Relaxed structures: P4/nmm Ta2Se(001) on Fm-3m TiC(100)

4 cells of Ta2Se(001) on 5 of TiC(100), with [010] along [01-3]; the film is strained by +1.6% and +1.6% in the plane and −0.8% along its normal. The learned potential PET-MAD placed the film on the substrate, for up to three pairs of terminations. DFT then relaxed up to 6 Å on each side of the interface, with the rest of the substrate held and the rest of the film rigid, and the same atoms of each slab alone.

The interface (30 C, 16 Se, 32 Ta and 30 Ti atoms), relaxed in r2SCAN+rVV10:
108
Lattice="3.0589 6.1178 0 -6.1178 3.0589 0 0 0 44.8" pbc="T T F"
C -0.001 0 7.051
C -3.06 3.059 7.051
C -0.001 3.059 7.051
C -3.06 6.118 7.051
C -0.001 6.118 7.051
Ti -1.531 1.53 7.152
Ti -4.59 4.589 7.152
Ti -1.531 4.589 7.152
Ti 1.528 4.589 7.152
Ti -1.531 7.648 7.152
Ti -0.001 0.002 9.241
C -1.531 1.529 9.225
Ti -3.06 3.061 9.241
Ti -0.001 3.061 9.241
C -4.59 4.588 9.225
C -1.531 4.588 9.225
C 1.528 4.588 9.225
Ti -3.06 6.12 9.241
Ti -0.001 6.12 9.241
C -1.531 7.647 9.225
Ti -1.531 1.532 11.386
C -3.059 3.058 11.378
C 0 3.058 11.378
Ti -4.589 4.591 11.386
Ti -1.531 4.591 11.386
Ti 1.528 4.591 11.386
C -3.059 6.117 11.378
C 0 6.117 11.378
C 3.059 6.117 11.378
Ti -1.53 7.65 11.386
Ti -0.001 0.001 13.537
Ti -3.06 3.06 13.538
Ti -0.001 3.06 13.538
Ti -3.059 6.119 13.538
Ti 0 6.119 13.538
C -1.53 1.531 13.551
C -4.589 4.589 13.551
C -1.53 4.589 13.552
C 1.529 4.59 13.551
C -1.53 7.648 13.551
C 0 0.001 15.707
Ti -1.532 1.532 15.685
C -3.059 3.062 15.711
C -0.003 3.06 15.711
Ti -4.588 4.591 15.685
Ti -1.53 4.589 15.69
Ti 1.528 4.588 15.685
C -3.057 6.119 15.711
C -0.001 6.116 15.711
Ti -1.528 7.647 15.684
Ti 0 0.001 17.769
Ti -3.066 3.062 17.789
Ti -0.003 3.053 17.79
Ti -3.057 6.125 17.788
Ti 0.006 6.117 17.789
C -1.536 1.524 17.863
C -4.595 4.595 17.862
C -1.529 4.59 17.887
C 1.536 4.583 17.863
C -1.524 7.655 17.862
Se -0.72 2.309 20.826
Se -3.805 3.823 20.827
Se 0.794 5.394 20.827
Se -2.291 6.909 20.827
Ta -3.035 1.55 22.076
Ta -6.094 3.079 22.058
Ta -1.505 4.609 22.09
Ta -4.564 6.138 22.076
Ta -0.737 2.317 23.67
Ta -3.797 3.842 23.67
Ta 0.787 5.376 23.67
Ta -2.272 6.901 23.67
Ta -3.034 1.55 25.189
Ta -6.093 3.079 25.189
Ta -1.504 4.609 25.189
Ta -4.563 6.138 25.189
Ta -0.74 2.315 26.799
Ta -3.799 3.844 26.799
Ta 0.79 5.374 26.799
Ta -2.269 6.903 26.799
Se -3.033 1.548 27.99
Se -6.092 3.078 27.99
Se -1.504 4.607 27.99
Se -4.563 6.137 27.99
Se -0.74 2.314 30.779
Se -3.799 3.843 30.779
Se 0.789 5.373 30.779
Se -2.27 6.902 30.779
Ta -3.033 1.55 31.97
Ta -6.092 3.08 31.97
Ta -1.504 4.609 31.97
Ta -4.563 6.139 31.97
Ta -0.739 2.315 33.58
Ta -3.798 3.845 33.58
Ta 0.79 5.374 33.58
Ta -2.269 6.904 33.58
Ta -3.034 1.55 35.081
Ta -6.093 3.08 35.081
Ta -1.504 4.609 35.081
Ta -4.563 6.138 35.081
Ta -0.744 2.313 36.669
Ta -3.802 3.842 36.669
Ta 0.786 5.372 36.669
Ta -2.273 6.901 36.669
Se -3.036 1.551 37.85
Se -6.095 3.08 37.85
Se -1.507 4.61 37.85
Se -4.566 6.139 37.85

The strained slab of P4/nmm Ta2Se(001) alone (16 Se and 32 Ta atoms), relaxed in r2SCAN+rVV10:
48
Lattice="3.0589 6.1178 0 -6.1178 3.0589 0 0 0 30.24" pbc="T T F"
Se -0.738 2.319 6.573
Se -3.797 3.848 6.573
Se 0.792 5.377 6.573
Se -2.267 6.907 6.573
Ta -3.032 1.554 7.818
Ta -6.091 3.083 7.818
Ta -1.502 4.613 7.819
Ta -4.561 6.142 7.818
Ta -0.737 2.318 9.403
Ta -3.796 3.847 9.403
Ta 0.793 5.377 9.403
Ta -2.266 6.906 9.404
Ta -3.031 1.553 10.927
Ta -6.09 3.082 10.927
Ta -1.502 4.612 10.927
Ta -4.561 6.141 10.927
Ta -0.737 2.318 12.536
Ta -3.796 3.847 12.536
Ta 0.793 5.377 12.536
Ta -2.266 6.906 12.536
Se -3.03 1.551 13.727
Se -6.089 3.081 13.727
Se -1.501 4.61 13.727
Se -4.56 6.139 13.727
Se -0.737 2.317 16.516
Se -3.796 3.846 16.516
Se 0.792 5.375 16.516
Se -2.267 6.905 16.516
Ta -3.03 1.553 17.707
Ta -6.089 3.083 17.707
Ta -1.501 4.612 17.707
Ta -4.56 6.142 17.707
Ta -0.737 2.318 19.317
Ta -3.796 3.848 19.317
Ta 0.793 5.377 19.317
Ta -2.266 6.906 19.317
Ta -3.031 1.553 20.818
Ta -6.09 3.082 20.818
Ta -1.501 4.612 20.818
Ta -4.56 6.141 20.818
Ta -0.741 2.316 22.406
Ta -3.8 3.845 22.406
Ta 0.789 5.374 22.406
Ta -2.27 6.904 22.406
Se -3.033 1.554 23.587
Se -6.092 3.083 23.587
Se -1.504 4.613 23.587
Se -4.563 6.142 23.587
